Relaxed crystal structures

Bi(OH)2F (P21/m), relaxed in HSE06:
{"group": "P2_1/m", "cell": {"a": 6.171, "b": 3.676, "c": 6.385, "beta": 115.98}, "sites": [["Bi", "2e", 0.153, 0.25, 0.3177], ["O", "2e", 0.0941, 0.25, 0.9018], ["O", "2e", 0.8206, 0.25, 0.4079], ["H", "2e", 0.2392, 0.25, 0.881], ["H", "2e", 0.6577, 0.25, 0.2878], ["F", "2e", 0.5731, 0.25, 0.7029]]}

Bi(SO4)F (C2221), relaxed in HSE06:
{"group": "C222_1", "cell": {"a": 13.315, "b": 6.872, "c": 4.689}, "sites": [["Bi", "4a", 0.1228, 0, 0], ["F", "4a", 0.94, 0, 0], ["S", "4a", 0.6704, 0, 0], ["O", "8c", 0.1061, 0.3363, 0.0856], ["O", "8c", 0.2345, 0.4311, 0.7648]]}

BiBO2F2 (P21), relaxed in HSE06:
{"group": "P2_1", "cell": {"a": 6.775, "b": 4.322, "c": 5.598, "beta": 113.98}, "sites": [["Bi", "2a", 0.2663, 0.07, 0.7157], ["B", "2a", 0.9153, 0.2255, 0.8515], ["O", "2a", 0.076, -0.0336, 0.9566], ["O", "2a", 0.9693, 0.3527, 0.6485], ["F", "2a", 0.7055, 0.0971, 0.7503], ["F", "2a", 0.5803, 0.0929, 0.168]]}

BiB2O3F3 (R3), relaxed in HSE06:
{"group": "R3", "cell": {"a": 4.285, "c": 19.08}, "sites": [["Bi", "3a", 0, 0, 0.098], ["B", "3a", 0, 0, 0.2987], ["B", "3a", 0, 0, 0.653], ["F", "3a", 0, 0, 0.2222], ["F", "3a", 0, 0, 0.7799], ["F", "3a", 0, 0, 0.4525], ["O", "9b", 0.3662, 0.0016, -0.0117]]}

BiB2O3F3 (P1), relaxed in HSE06:
{"group": "P1", "cell": {"a": 4.342, "b": 4.348, "c": 6.827, "alpha": 108.79, "beta": 89.89, "gamma": 118.73}, "sites": [["Bi", "1a", 0.196, 0.322, 0.323], ["B", "1a", 0.3513, 0.654, 0.9235], ["B", "1a", 0.707, 0.3605, -0.0153], ["F", "1a", 0.2485, 0.4884, 0.6962], ["F", "1a", 0.7749, 0.5501, 0.3771], ["F", "1a", 0.4486, 0.9082, 0.4067], ["O", "1a", 0.4217, 0.0371, -0.0099], ["O", "1a", 0.049, 0.4199, 0.0058], ["O", "1a", 0.6638, 0.6486, -0.0161]]}

BiB2O3F3 (P1), relaxed in r2SCAN:
{"group": "P1", "cell": {"a": 4.333, "b": 4.335, "c": 6.804, "alpha": 108.97, "beta": 89.85, "gamma": 118.92}, "sites": [["Bi", "1a", 0.196, 0.322, 0.323], ["B", "1a", 0.3562, 0.6629, 0.9235], ["B", "1a", 0.7119, 0.3702, 0.9842], ["F", "1a", 0.2532, 0.4933, 0.6933], ["F", "1a", 0.7877, 0.564, 0.3784], ["F", "1a", 0.461, 0.9193, 0.404], ["O", "1a", 0.4227, 0.0458, 0.9892], ["O", "1a", 0.0529, 0.425, 0.004], ["O", "1a", 0.6724, 0.6621, 0.984]]}

BiB2O3F3 (Cm), relaxed in HSE06:
{"group": "Cm", "cell": {"a": 4.535, "b": 7.763, "c": 5.953, "beta": 111.08}, "sites": [["Bi", "2a", 0, 0, 0], ["B", "4b", 0.163, 0.3333, 0.3651], ["O", "2a", 0.7449, 0, 0.3029], ["O", "4b", 0.3166, 0.2005, 0.261], ["F", "2a", 0.3653, 0, 0.8589], ["F", "4b", 0.2633, 0.3173, 0.6164]]}

BiB2O3F3 (P1), relaxed in HSE06:
{"group": "P1", "cell": {"a": 4.35, "b": 4.343, "c": 7.85, "alpha": 105.53, "beta": 89.09, "gamma": 119.4}, "sites": [["Bi", "1a", 0.026, 0.053, 0.371], ["B", "1a", 0.2065, 0.4323, -0.0173], ["B", "1a", 0.5425, 0.1008, -0.0128], ["F", "1a", 0.0963, 0.2107, 0.639], ["F", "1a", 0.5913, 0.2819, 0.3644], ["F", "1a", 0.2565, 0.6276, 0.3792], ["O", "1a", 0.2561, -0.2282, -0.0096], ["O", "1a", -0.1219, 0.1519, -0.0063], ["O", "1a", 0.496, 0.3896, -0.0109]]}

BiB2O3F3 (P1), relaxed in HSE06:
{"group": "P1", "cell": {"a": 4.508, "b": 4.356, "c": 6.811, "alpha": 92.38, "beta": 92.02, "gamma": 122.99}, "sites": [["Bi", "1a", 0.329, 0.544, 0.341], ["B", "1a", 0.4907, 0.7429, 0.898], ["B", "1a", 0.8304, 0.4442, -0.0413], ["F", "1a", 0.3668, 0.5554, 0.7049], ["F", "1a", 0.1017, 0.8421, 0.4115], ["F", "1a", 0.7453, 0.1526, 0.3193], ["O", "1a", 0.5841, 0.108, -0.118], ["O", "1a", 0.1766, 0.5431, 0.0235], ["O", "1a", 0.7669, 0.7132, -0.0151]]}

BiB2O3F3 (P1), relaxed in HSE06:
{"group": "P1", "cell": {"a": 4.297, "b": 4.521, "c": 6.578, "alpha": 102.96, "beta": 108.75, "gamma": 93.36}, "sites": [["Bi", "1a", 0, 0, 0], ["B", "1a", 0.2519, 0.8957, 0.6377], ["B", "1a", 0.6304, 0.7516, 0.4243], ["O", "1a", 0.3273, 0.8323, 0.4519], ["O", "1a", 0.4596, 0.9677, 0.8517], ["O", "1a", 0.9214, 0.8924, 0.626], ["F", "1a", 0.621, 0.4354, 0.369], ["F", "1a", 0.6616, 0.8564, 0.2436], ["F", "1a", 0.9709, 0.5092, 0.9348]]}

BiB2O3F3 (P1), relaxed in r2SCAN:
{"group": "P1", "cell": {"a": 4.324, "b": 4.473, "c": 6.363, "alpha": 78.6, "beta": 106.14, "gamma": 76.91}, "sites": [["Bi", "1a", 0, 0, 0], ["B", "1a", 0.2969, 0.0623, 0.6348], ["B", "1a", 0.7202, 0.0209, 0.4277], ["O", "1a", 0.4008, 0.0379, 0.4558], ["O", "1a", 0.4703, 0.0885, 0.8399], ["O", "1a", 0.9709, 0.0534, 0.6231], ["F", "1a", 0.8493, 0.7348, 0.3764], ["F", "1a", 0.6692, 0.266, 0.2285], ["F", "1a", -0.0761, 0.5021, 0.9123]]}

BiB2O3F3 (P1), relaxed in HSE06:
{"group": "P1", "cell": {"a": 4.326, "b": 4.569, "c": 6.43, "alpha": 80.85, "beta": 105.56, "gamma": 86.77}, "sites": [["Bi", "1a", 0, 0, 0], ["B", "1a", 0.3093, 0.0227, 0.6459], ["B", "1a", 0.7276, -0.0137, 0.4394], ["O", "1a", 0.4112, 0.0101, 0.4677], ["O", "1a", 0.4891, 0.024, 0.854], ["O", "1a", 0.9807, 0.0329, 0.6317], ["F", "1a", 0.7996, 0.7139, 0.3831], ["F", "1a", 0.7276, 0.2029, 0.253], ["F", "1a", 0.9882, 0.4709, 0.9319]]}
